Relaxed surfaces of Hf2ZrC2 (R-3m)

Miller indices refer to the conventional cell with roughly a = 3.3 Å, c = 24.1 Å. A slab's termination, or an adsorbate's site, needn't be the most stable one. Unless it was free, the lattice is the bulk crystal's, which may come from another functional.

A (0001) slab (4 C, 4 Hf and 2 Zr atoms), relaxed in r2SCAN:
10
Lattice="3.3087 0 0 -1.6544 2.8654 0 0 0 28.2017" pbc="T T F"
Hf 0 0 7.528
C 1.654 0.955 8.637
Zr 0 1.91 10.101
C 0 0 11.516
Hf 1.654 0.955 12.677
Hf 0 1.91 15.525
C 0 0 16.686
Zr 1.654 0.955 18.1
C 0 1.91 19.565
Hf 0 0 20.673

A (0001) slab with CO added as an adsorbate (17 C, 16 Hf, 1 O and 8 Zr atoms), relaxed in r2SCAN with the first 20 atoms held:
42
Lattice="6.6174 0 0 -3.3087 5.7309 0 0 0 28.2017" pbc="T T F"
Hf 0 0 6.278
Hf 3.309 0 6.278
Hf -1.654 2.865 6.278
Hf 1.654 2.865 6.278
C 1.654 0.955 7.387
C 4.963 0.955 7.387
C 0 3.821 7.387
C 3.309 3.821 7.387
Zr 0 1.91 8.851
Zr 3.309 1.91 8.851
Zr -1.654 4.776 8.851
Zr 1.654 4.776 8.851
C 0 0 10.266
C 3.309 0 10.266
C -1.654 2.865 10.266
C 1.654 2.865 10.266
Hf 1.654 0.955 11.427
Hf 4.963 0.955 11.427
Hf 0 3.821 11.427
Hf 3.309 3.821 11.427
Hf 0.048 1.886 14.26
Hf 3.357 1.88 14.263
Hf -1.601 4.753 14.263
Hf 1.696 4.755 14.26
C -1.609 2.842 15.429
C 1.703 2.843 15.427
C -3.263 5.704 15.427
C 0.051 5.704 15.438
Zr 3.35 3.8 16.82
Zr 1.7 0.932 16.854
Zr 5.022 0.941 16.856
Zr 0.044 3.781 16.856
C 1.691 4.758 18.246
C 0.055 1.882 18.345
C 3.356 1.856 18.27
C -1.581 4.767 18.27
Hf 1.751 2.851 19.446
Hf -3.245 5.659 19.446
Hf 0.083 5.686 19.406
Hf 4.904 2.903 19.463
C 3.392 3.776 20.7
O 2.284 4.415 21.072

A (0001) slab with CO added as an adsorbate (17 C, 16 Hf, 1 O and 8 Zr atoms), relaxed in r2SCAN with the first 20 atoms held:
42
Lattice="6.6174 0 0 -3.3087 5.7309 0 0 0 28.2017" pbc="T T F"
Hf 0 0 6.278
Hf 3.309 0 6.278
Hf -1.654 2.865 6.278
Hf 1.654 2.865 6.278
C 1.654 0.955 7.387
C 4.963 0.955 7.387
C 0 3.821 7.387
C 3.309 3.821 7.387
Zr 0 1.91 8.851
Zr 3.309 1.91 8.851
Zr -1.654 4.776 8.851
Zr 1.654 4.776 8.851
C 0 0 10.266
C 3.309 0 10.266
C -1.654 2.865 10.266
C 1.654 2.865 10.266
Hf 1.654 0.955 11.427
Hf 4.963 0.955 11.427
Hf 0 3.821 11.427
Hf 3.309 3.821 11.427
Hf 0 1.905 14.249
Hf 3.309 1.909 14.261
Hf -1.655 4.769 14.262
Hf 1.655 4.769 14.262
C 1.659 2.863 15.429
C 4.958 2.863 15.429
C 0 5.726 15.414
C 3.309 5.726 15.433
Zr 1.654 0.951 16.831
Zr 4.964 0.951 16.831
Zr 0 3.81 16.833
Zr 3.309 3.821 16.859
C 0 1.93 18.17
C 3.309 1.873 18.314
C -1.631 4.784 18.325
C 1.631 4.784 18.325
Hf -1.632 2.855 19.428
Hf 1.632 2.855 19.428
Hf 0 5.713 19.384
Hf 0 0.098 19.451
C 0 1.78 20.759
O 0 3.104 20.952

A (0001) slab with H added as an adsorbate (16 C, 1 H, 16 Hf and 8 Zr atoms), relaxed in r2SCAN with the first 20 atoms held:
41
Lattice="6.6174 0 0 -3.3087 5.7309 0 0 0 28.2017" pbc="T T F"
Hf 0 0 6.278
Hf 3.309 0 6.278
Hf -1.654 2.865 6.278
Hf 1.654 2.865 6.278
C 1.654 0.955 7.387
C 4.963 0.955 7.387
C 0 3.821 7.387
C 3.309 3.821 7.387
Zr 0 1.91 8.851
Zr 3.309 1.91 8.851
Zr -1.654 4.776 8.851
Zr 1.654 4.776 8.851
C 0 0 10.266
C 3.309 0 10.266
C -1.654 2.865 10.266
C 1.654 2.865 10.266
Hf 1.654 0.955 11.427
Hf 4.963 0.955 11.427
Hf 0 3.821 11.427
Hf 3.309 3.821 11.427
Hf 0.001 1.911 14.264
Hf 3.308 1.911 14.264
Hf -1.654 4.776 14.263
Hf 1.654 4.775 14.264
C 0 0 15.427
C 3.309 0 15.427
C -1.654 2.865 15.427
C 1.654 2.865 15.437
Zr 1.654 0.947 16.846
Zr 4.963 0.955 16.842
Zr -0.007 3.825 16.846
Zr 3.316 3.825 16.846
C 0.001 1.911 18.304
C 3.307 1.911 18.304
C -1.654 4.776 18.294
C 1.654 4.774 18.304
Hf 3.313 0.003 19.421
Hf 6.613 0.003 19.421
Hf 1.654 2.865 19.415
Hf 4.963 2.86 19.421
H 4.963 0.955 20.402

A (0001) slab with H added as an adsorbate (16 C, 1 H, 16 Hf and 8 Zr atoms), relaxed in r2SCAN with the first 20 atoms held:
41
Lattice="6.6174 0 0 -3.3087 5.7309 0 0 0 28.2017" pbc="T T F"
Hf 0 0 6.278
Hf 3.309 0 6.278
Hf -1.654 2.865 6.278
Hf 1.654 2.865 6.278
C 1.654 0.955 7.387
C 4.963 0.955 7.387
C 0 3.821 7.387
C 3.309 3.821 7.387
Zr 0 1.91 8.851
Zr 3.309 1.91 8.851
Zr -1.654 4.776 8.851
Zr 1.654 4.776 8.851
C 0 0 10.266
C 3.309 0 10.266
C -1.654 2.865 10.266
C 1.654 2.865 10.266
Hf 1.654 0.955 11.427
Hf 4.963 0.955 11.427
Hf 0 3.821 11.427
Hf 3.309 3.821 11.427
Hf 0 1.91 14.262
Hf 3.309 1.914 14.268
Hf -1.658 4.774 14.268
Hf 1.658 4.774 14.268
C 0 0 15.434
C 3.309 0 15.42
C -1.654 2.865 15.434
C 1.654 2.865 15.434
Zr 1.654 0.955 16.843
Zr 4.963 0.955 16.843
Zr 0 3.821 16.843
Zr 3.309 3.821 16.866
C 0 1.91 18.189
C 3.309 1.919 18.336
C -1.662 4.771 18.336
C 1.662 4.771 18.336
Hf 3.309 0 19.414
Hf 0 0.071 19.433
Hf -1.593 2.83 19.433
Hf 1.593 2.83 19.433
H 0 1.91 20.636

A (0001) slab with OH added as an adsorbate (16 C, 1 H, 16 Hf, 1 O and 8 Zr atoms), relaxed in r2SCAN with the first 20 atoms held:
42
Lattice="6.6174 0 0 -3.3087 5.7309 0 0 0 28.2017" pbc="T T F"
Hf 0 0 6.278
Hf 3.309 0 6.278
Hf -1.654 2.865 6.278
Hf 1.654 2.865 6.278
C 1.654 0.955 7.387
C 4.963 0.955 7.387
C 0 3.821 7.387
C 3.309 3.821 7.387
Zr 0 1.91 8.851
Zr 3.309 1.91 8.851
Zr -1.654 4.776 8.851
Zr 1.654 4.776 8.851
C 0 0 10.266
C 3.309 0 10.266
C -1.654 2.865 10.266
C 1.654 2.865 10.266
Hf 1.654 0.955 11.427
Hf 4.963 0.955 11.427
Hf 0 3.821 11.427
Hf 3.309 3.821 11.427
Hf 0.001 1.91 14.255
Hf 3.31 1.91 14.26
Hf -1.653 4.775 14.26
Hf 1.656 4.775 14.26
C 0.001 0.001 15.426
C 3.31 -0.001 15.434
C -1.652 2.864 15.426
C 1.654 2.864 15.426
Zr 1.645 0.961 16.841
Zr 4.975 0.961 16.841
Zr 0.002 3.808 16.841
Zr 3.31 3.82 16.844
C 0.002 1.91 18.288
C 3.31 1.915 18.299
C -1.657 4.773 18.299
C 1.661 4.773 18.299
Hf 3.31 0 19.399
Hf -1.655 2.867 19.435
Hf 1.659 2.867 19.435
Hf -3.307 5.728 19.435
O 3.311 3.82 20.703
H 3.311 3.82 21.663

A (0001) slab with OH added as an adsorbate (16 C, 1 H, 16 Hf, 1 O and 8 Zr atoms), relaxed in r2SCAN with the first 20 atoms held:
42
Lattice="6.6174 0 0 -3.3087 5.7309 0 0 0 28.2017" pbc="T T F"
Hf 0 0 6.278
Hf 3.309 0 6.278
Hf -1.654 2.865 6.278
Hf 1.654 2.865 6.278
C 1.654 0.955 7.387
C 4.963 0.955 7.387
C 0 3.821 7.387
C 3.309 3.821 7.387
Zr 0 1.91 8.851
Zr 3.309 1.91 8.851
Zr -1.654 4.776 8.851
Zr 1.654 4.776 8.851
C 0 0 10.266
C 3.309 0 10.266
C -1.654 2.865 10.266
C 1.654 2.865 10.266
Hf 1.654 0.955 11.427
Hf 4.963 0.955 11.427
Hf 0 3.821 11.427
Hf 3.309 3.821 11.427
Hf 0 1.916 14.263
Hf 3.309 1.921 14.276
Hf -1.659 4.779 14.276
Hf 1.659 4.779 14.276
C 0 0.008 15.432
C 3.309 0.006 15.423
C -1.653 2.87 15.432
C 1.653 2.87 15.432
Zr 1.648 0.965 16.847
Zr 4.969 0.965 16.847
Zr 0 3.82 16.847
Zr 3.309 3.827 16.887
C 0 1.917 18.214
C 3.309 1.917 18.324
C -1.654 4.783 18.324
C 1.654 4.783 18.324
Hf 3.309 0.006 19.37
Hf 0 0.054 19.449
Hf -1.613 2.849 19.449
Hf 1.613 2.849 19.449
O 0 1.916 20.807
H 0 1.916 21.771

A (0001) slab with Cl added as an adsorbate (16 C, 1 Cl, 16 Hf and 8 Zr atoms), relaxed in r2SCAN with the first 20 atoms held:
41
Lattice="6.6174 0 0 -3.3087 5.7309 0 0 0 28.2017" pbc="T T F"
Hf 0 0 6.278
Hf 3.309 0 6.278
Hf -1.654 2.865 6.278
Hf 1.654 2.865 6.278
C 1.654 0.955 7.387
C 4.963 0.955 7.387
C 0 3.821 7.387
C 3.309 3.821 7.387
Zr 0 1.91 8.851
Zr 3.309 1.91 8.851
Zr -1.654 4.776 8.851
Zr 1.654 4.776 8.851
C 0 0 10.266
C 3.309 0 10.266
C -1.654 2.865 10.266
C 1.654 2.865 10.266
Hf 1.654 0.955 11.427
Hf 4.963 0.955 11.427
Hf 0 3.821 11.427
Hf 3.309 3.821 11.427
Hf -0.003 1.909 14.262
Hf 3.311 1.909 14.262
Hf -1.654 4.776 14.257
Hf 1.654 4.779 14.262
C 0 0 15.427
C 3.309 0 15.427
C -1.654 2.865 15.427
C 1.654 2.865 15.432
Zr 1.654 0.946 16.836
Zr -0.008 3.825 16.836
Zr 3.316 3.825 16.836
Zr 4.963 0.955 16.86
C -0.006 1.907 18.318
C 3.315 1.907 18.318
C -1.654 4.776 18.252
C 1.654 4.783 18.318
Hf -1.654 2.904 19.422
Hf 1.654 2.865 19.404
Hf -3.275 5.711 19.422
Hf -0.034 5.711 19.422
Cl 4.963 0.955 21.237

A (0001) slab with Cl added as an adsorbate (16 C, 1 Cl, 16 Hf and 8 Zr atoms), relaxed in r2SCAN with the first 20 atoms held:
41
Lattice="6.6174 0 0 -3.3087 5.7309 0 0 0 28.2017" pbc="T T F"
Hf 0 0 6.278
Hf 3.309 0 6.278
Hf -1.654 2.865 6.278
Hf 1.654 2.865 6.278
C 1.654 0.955 7.387
C 4.963 0.955 7.387
C 0 3.821 7.387
C 3.309 3.821 7.387
Zr 0 1.91 8.851
Zr 3.309 1.91 8.851
Zr -1.654 4.776 8.851
Zr 1.654 4.776 8.851
C 0 0 10.266
C 3.309 0 10.266
C -1.654 2.865 10.266
C 1.654 2.865 10.266
Hf 1.654 0.955 11.427
Hf 4.963 0.955 11.427
Hf 0 3.821 11.427
Hf 3.309 3.821 11.427
Hf 0 1.91 14.266
Hf 3.309 1.912 14.275
Hf -1.656 4.775 14.275
Hf 1.656 4.775 14.275
C 0 0.003 15.434
C 3.309 0 15.425
C -1.652 2.864 15.434
C 1.652 2.864 15.434
Zr 1.648 0.959 16.849
Zr 4.969 0.959 16.849
Zr 0 3.813 16.849
Zr 3.309 3.821 16.859
C 0 1.91 18.263
C 3.309 1.91 18.32
C -1.654 4.776 18.32
C 1.654 4.776 18.32
Hf 0 0.013 19.433
Hf 3.309 0 19.37
Hf -1.643 2.859 19.433
Hf 1.643 2.859 19.433
Cl 0 1.91 21.335
